Relaxed crystal structures

Rb4MgW2O6F6 (R-3m), relaxed in r2SCAN:
{"group": "R-3m", "cell": {"a": 5.85, "c": 29.019}, "sites": [["Rb", "6c", 0, 0, 0.2851], ["Rb", "6c", 0, 0, 0.1371], ["Mg", "3a", 0, 0, 0], ["W", "6c", 0, 0, 0.4039], ["O", "18h", 0.1763, 0.3526, 0.0416], ["F", "18h", 0.4808, 0.9616, 0.1177]]}

Rb4NaSnWO3F9 (R3m), relaxed in r2SCAN:
{"group": "R3m", "cell": {"a": 6.053, "c": 29.529}, "sites": [["Rb", "3a", 0, 0, 0.7152], ["Rb", "3a", 0, 0, 0.1295], ["Rb", "3a", 0, 0, 0.2908], ["Rb", "3a", 0, 0, 0.8563], ["Na", "3a", 0, 0, 0.0047], ["W", "3a", 0, 0, 0.409], ["Sn", "3a", 0, 0, 0.5819], ["O", "9b", 0.1831, 0.3662, 0.0474], ["F", "9b", 0.4795, 0.959, 0.1225], ["F", "9b", 0.8196, 0.6392, 0.9555], ["F", "9b", 0.5071, 0.0142, 0.8807]]}

Cs4NaSnWO3F9 (R3m), relaxed in r2SCAN:
{"group": "R3m", "cell": {"a": 6.277, "c": 30.804}, "sites": [["Cs", "3a", 0, 0, 0.7055], ["Cs", "3a", 0, 0, 0.1223], ["Cs", "3a", 0, 0, 0.2826], ["Cs", "3a", 0, 0, 0.8486], ["Na", "3a", 0, 0, 0.0004], ["W", "3a", 0, 0, 0.3999], ["Sn", "3a", 0, 0, 0.5753], ["O", "9b", 0.1878, 0.3756, 0.0396], ["F", "9b", 0.4733, 0.9466, 0.1117], ["F", "9b", 0.8154, 0.6308, 0.9468], ["F", "9b", 0.5149, 0.0298, 0.8741]]}

Cs4NaSnWO3F9 (Pm), relaxed in r2SCAN:
{"group": "Pm", "cell": {"a": 6.292, "b": 6.238, "c": 9.181, "beta": 89.72}, "sites": [["Cs", "1a", 0.5, 0, 0.24], ["Cs", "1a", 0.4934, 0, 0.7395], ["Cs", "1b", -0.013, 0.5, 0.2397], ["Cs", "1b", -0.0173, 0.5, 0.7393], ["Na", "1b", 0.4794, 0.5, -0.0161], ["Sn", "1b", 0.4851, 0.5, 0.4892], ["W", "1a", 0.0218, 0, 0], ["O", "2c", 0.2013, 0.2206, -0.0165], ["O", "1a", -0.0282, 0, 0.1887], ["F", "2c", 0.7584, 0.2202, 0.9823], ["F", "1a", 0.9619, 0, 0.7837], ["F", "1b", 0.487, 0.5, 0.2693], ["F", "1b", 0.4842, 0.5, 0.709], ["F", "2c", 0.2657, 0.278, 0.4892], ["F", "2c", 0.7058, 0.2789, 0.4891]]}

Cs4KSnWO3F9 (Pm), relaxed in r2SCAN:
{"group": "Pm", "cell": {"a": 6.475, "b": 6.408, "c": 9.268, "beta": 89.63}, "sites": [["Cs", "1a", 0.5, 0, 0.24], ["Cs", "1a", 0.4929, 0, 0.7396], ["Cs", "1b", 0.9887, 0.5, 0.2399], ["Cs", "1b", 0.9833, 0.5, 0.7388], ["K", "1b", 0.4826, 0.5, 0.9869], ["Sn", "1b", 0.4863, 0.5, 0.4878], ["W", "1a", 0.0137, 0, -0.0002], ["O", "2c", 0.1867, 0.215, 0.9818], ["O", "1a", 0.9658, 0, 0.1874], ["F", "2c", 0.7605, 0.2091, 0.9807], ["F", "1a", 0.9571, 0, 0.7837], ["F", "1b", 0.4889, 0.5, 0.2717], ["F", "1b", 0.4851, 0.5, 0.7034], ["F", "2c", 0.2723, 0.2837, 0.4873], ["F", "2c", 0.7008, 0.2839, 0.4874]]}

Cs4LiSnWO3F9 (R3m), relaxed in r2SCAN:
{"group": "R3m", "cell": {"a": 6.148, "c": 31.995}, "sites": [["Cs", "3a", 0, 0, 0.7055], ["Cs", "3a", 0, 0, 0.1361], ["Cs", "3a", 0, 0, 0.2911], ["Cs", "3a", 0, 0, 0.8575], ["Li", "3a", 0, 0, 0.0354], ["W", "3a", 0, 0, 0.4081], ["Sn", "3a", 0, 0, 0.5799], ["O", "9b", 0.183, 0.366, 0.049], ["F", "9b", 0.4747, 0.9494, 0.1176], ["F", "9b", 0.817, 0.634, 0.9496], ["F", "9b", 0.5124, 0.0248, 0.8791]]}

Cs2Rb2NaSnWO3F9 (R3m), relaxed in r2SCAN:
{"group": "R3m", "cell": {"a": 6.156, "c": 30.541}, "sites": [["Rb", "3a", 0, 0, 0.7114], ["Rb", "3a", 0, 0, 0.1223], ["Cs", "3a", 0, 0, 0.2866], ["Cs", "3a", 0, 0, 0.8526], ["Na", "3a", 0, 0, 0.0018], ["W", "3a", 0, 0, 0.4035], ["Sn", "3a", 0, 0, 0.5786], ["O", "9b", 0.1849, 0.3698, 0.0431], ["F", "9b", 0.4769, 0.9538, 0.1153], ["F", "9b", 0.817, 0.634, 0.9511], ["F", "9b", 0.5125, 0.025, 0.8769]]}

Cs4NaSnWO3F9 (P21/m), relaxed in r2SCAN:
{"group": "P2_1/m", "cell": {"a": 10.91, "b": 6.273, "c": 10.798, "beta": 109.36}, "sites": [["Cs", "2e", 0.4523, 0.25, 0.134], ["Cs", "2e", 0.9679, 0.75, 0.1372], ["Cs", "2e", 0.8962, 0.25, 0.408], ["Cs", "2e", 0.3735, 0.75, 0.4044], ["Na", "2e", 0.7674, 0.25, 0.9941], ["W", "2e", 0.1575, 0.25, 0.2259], ["Sn", "2e", 0.6653, 0.75, 0.2487], ["O", "2e", 0.9853, 0.25, 0.146], ["O", "4f", 0.2033, 0.0313, 0.1442], ["F", "2e", 0.3414, 0.25, 0.3614], ["F", "4f", 0.1322, 0.0396, 0.3628], ["F", "2e", 0.4795, 0.75, 0.1321], ["F", "4f", 0.7014, 0.5262, 0.1335], ["F", "2e", 0.8506, 0.75, 0.3539], ["F", "4f", 0.6244, 0.5216, 0.3526]]}

Cs4NaGeWO3F9 (R3m), relaxed in r2SCAN:
{"group": "R3m", "cell": {"a": 6.229, "c": 30.587}, "sites": [["Cs", "3a", 0, 0, 0.7055], ["Cs", "3a", 0, 0, 0.1246], ["Cs", "3a", 0, 0, 0.2822], ["Cs", "3a", 0, 0, 0.8524], ["Na", "3a", 0, 0, 0.0023], ["W", "3a", 0, 0, 0.4012], ["Ge", "3a", 0, 0, 0.5771], ["O", "9b", 0.1868, 0.3736, 0.0405], ["F", "9b", 0.4743, 0.9486, 0.1131], ["F", "9b", 0.8043, 0.6086, 0.9455], ["F", "9b", 0.5283, 0.0566, 0.8779]]}

Cs4NaSnWO3F9 (R3m), relaxed in r2SCAN:
{"group": "R3m", "cell": {"a": 6.372, "c": 31.346}, "sites": [["Cs", "3a", 0, 0, 0.6941], ["Cs", "3a", 0, 0, 0.1176], ["Cs", "3a", 0, 0, 0.8742], ["Cs", "3a", 0, 0, 0.2766], ["Na", "3a", 0, 0, 0.3918], ["W", "3a", 0, 0, 0.0012], ["Sn", "3a", 0, 0, 0.4939], ["O", "9b", 0.144, 0.288, 0.0274], ["F", "9b", 0.8647, 0.7294, 0.9562], ["F", "9b", 0.4752, 0.9504, 0.1213], ["F", "9b", 0.183, 0.366, 0.1941]]}

Cs4NaSnWO3F9 (P3m1), relaxed in r2SCAN:
{"group": "P3m1", "cell": {"a": 6.322, "c": 20.612}, "sites": [["Cs", "1c", "2/3", "1/3", 0.041], ["Cs", "1a", 0, 0, 0.1639], ["Cs", "1c", "2/3", "1/3", 0.2911], ["Cs", "1b", "1/3", "2/3", 0.423], ["Cs", "1c", "2/3", "1/3", 0.5702], ["Cs", "1b", "1/3", "2/3", 0.6673], ["Cs", "1c", "2/3", "1/3", 0.8193], ["Cs", "1b", "1/3", "2/3", 0.9069], ["Na", "1b", "1/3", "2/3", 0.0835], ["Na", "1a", 0, 0, 0.3338], ["W", "1a", 0, 0, -0.0102], ["W", "1b", "1/3", "2/3", 0.2449], ["Sn", "1a", 0, 0, 0.4878], ["Sn", "1a", 0, 0, 0.7317], ["O", "3d", 0.1444, 0.2888, 0.0305], ["O", "3d", 0.1887, 0.3774, 0.2849], ["F", "3d", 0.4689, 0.9378, 0.1755], ["F", "3d", 0.8575, 0.715, 0.4275], ["F", "3d", 0.1518, 0.3036, 0.5384], ["F", "3d", 0.8515, 0.703, 0.676], ["F", "3d", 0.1523, 0.3046, 0.7824], ["F", "3d", 0.8603, 0.7206, 0.9232]]}
